Relaxed point defects in B13C3N12 (P-3m1)

Each is one defect in a periodic cell, named by the atoms that it adds and removes. Nearby atoms may have rearranged, and its site needn't be the most stable one. Unless it was free, the lattice is the bulk crystal's, which may come from another functional.

One N vacancy (B78C18N71), relaxed in r2SCAN:
167
Lattice="-7.5346 -4.3501 0 7.5346 -4.3501 0 0 0 24.1946" pbc="T T T"
B 5.022 -5.799 0.083
C -2.512 -5.74 0.061
C -6.33 -5.044 0.146
C -3.716 -5.045 0.058
C -1.306 -5.046 0.087
C 3.715 -5.046 0.146
C 6.329 -5.044 0.109
C -3.718 -3.653 0.081
C -1.308 -3.655 0.061
C 1.305 -3.654 0.143
C 3.714 -3.655 0.112
C 6.329 -3.654 0.143
C -2.512 -2.96 0.058
C 2.51 -2.96 0.109
B 0 -2.899 0.085
B 5.022 -2.9 0.085
C 0 -1.389 0.112
B 2.51 -1.45 0.083
C -0.002 -7.308 0.204
B -0.002 -5.799 0.173
C 2.512 -5.742 0.201
C 1.305 -5.045 0.204
C -6.329 -3.655 0.201
B -5.023 -2.9 0.17
N 0.017 -8.673 3.401
B -2.509 -7.249 3.402
B -0.003 -7.248 3.358
B 2.511 -7.25 3.362
N -1.228 -6.519 3.404
N 3.735 -6.519 3.402
B -3.772 -5.069 3.396
B -1.266 -5.069 3.387
B 1.253 -5.073 3.358
B 3.771 -5.07 3.385
B 6.28 -5.068 3.397
N 0.008 -4.377 3.404
N 2.497 -4.379 3.401
N -5.045 -4.325 3.402
N -2.517 -4.347 3.413
N 5.023 -4.347 3.42
B -2.519 -2.899 3.396
B 0.001 -2.903 3.402
B 2.505 -2.905 3.397
N -1.258 -2.173 3.421
N 1.253 -2.177 3.42
N 3.764 -2.174 3.421
B 1.253 -0.731 3.385
B 1.254 -7.975 6.869
N -0.001 -7.249 6.863
N 2.51 -7.249 6.863
B -2.513 -5.799 6.869
B -0.002 -5.799 6.869
B 2.51 -5.799 6.869
B 5.022 -5.799 6.869
N -3.769 -5.074 6.864
N -1.257 -5.074 6.864
N 1.254 -5.074 6.863
N 3.766 -5.074 6.864
N 6.277 -5.074 6.865
B -3.768 -3.624 6.869
B -1.257 -3.624 6.869
B 1.254 -3.624 6.869
B 3.766 -3.624 6.869
B 6.277 -3.624 6.869
N -2.513 -2.899 6.864
N -0.001 -2.899 6.865
N 2.51 -2.899 6.865
N 5.022 -2.899 6.865
B -0.002 -1.449 6.869
B 2.51 -1.449 6.869
N 1.254 -0.724 6.864
N 1.255 -7.975 10.342
B -0.001 -7.25 10.347
B 2.511 -7.25 10.347
N -2.512 -5.8 10.342
N -0.001 -5.8 10.342
N 2.511 -5.8 10.342
N 5.022 -5.8 10.342
B -3.768 -5.075 10.347
B -1.257 -5.075 10.347
B 1.255 -5.075 10.347
B 3.766 -5.075 10.347
B 6.278 -5.075 10.347
N -3.768 -3.625 10.342
N -1.257 -3.625 10.342
N 1.255 -3.625 10.342
N 3.766 -3.625 10.342
N 6.278 -3.625 10.342
B -2.512 -2.9 10.347
B -0.001 -2.9 10.347
B 2.511 -2.9 10.347
B 5.022 -2.9 10.347
N -0.001 -1.45 10.342
N 2.511 -1.45 10.342
B 1.255 -0.725 10.347
N 0 -7.25 13.816
B -2.512 -5.8 13.821
B 0 -5.8 13.821
B 2.511 -5.8 13.821
N -3.768 -5.075 13.816
N -1.256 -5.075 13.816
N 1.255 -5.075 13.816
N 3.767 -5.075 13.816
B -6.279 -3.625 13.821
B -3.768 -3.625 13.821
B -1.256 -3.625 13.821
B 1.255 -3.625 13.821
B 3.767 -3.625 13.821
B 6.278 -3.625 13.821
N -5.023 -2.9 13.816
N -2.512 -2.9 13.816
N 0 -2.9 13.816
N 2.511 -2.9 13.816
N 5.023 -2.9 13.816
B -2.512 -1.45 13.821
B 0 -1.45 13.821
B 2.511 -1.45 13.821
N -1.256 -0.725 13.816
N 1.255 -0.725 13.816
B 0.002 -7.251 17.297
N -2.51 -5.801 17.292
N 0.002 -5.801 17.293
N 2.513 -5.801 17.293
B -3.765 -5.076 17.297
B -1.254 -5.076 17.297
B 1.258 -5.076 17.297
B 3.769 -5.076 17.297
N -6.277 -3.626 17.293
N -3.765 -3.626 17.292
N -1.254 -3.626 17.292
N 1.258 -3.626 17.293
N 3.769 -3.626 17.292
N 6.281 -3.626 17.293
B -5.021 -2.901 17.297
B -2.51 -2.901 17.297
B 0.002 -2.901 17.297
B 2.513 -2.901 17.297
B 5.025 -2.901 17.297
N -2.51 -1.451 17.292
N 0.002 -1.451 17.292
N 2.513 -1.451 17.292
B -1.254 -0.726 17.297
B 1.258 -0.726 17.297
N -1.253 -6.527 20.771
N 1.258 -6.527 20.778
B -2.509 -5.801 20.773
B 0.002 -5.801 20.778
B 2.514 -5.801 20.779
N -5.021 -4.352 20.77
N -2.509 -4.351 20.765
N 0.002 -4.351 20.771
N 2.514 -4.352 20.771
N 5.025 -4.351 20.77
B -6.277 -3.627 20.779
B -3.764 -3.627 20.774
B -1.254 -3.627 20.773
B 1.258 -3.627 20.776
B 3.769 -3.627 20.774
B 6.282 -3.627 20.776
N -3.765 -2.176 20.77
N -1.253 -2.176 20.766
N 1.258 -2.176 20.77
N 3.77 -2.176 20.766
B -2.509 -1.452 20.772
B 0.002 -1.451 20.774
B 2.514 -1.451 20.772
N 0.002 -0.001 20.771
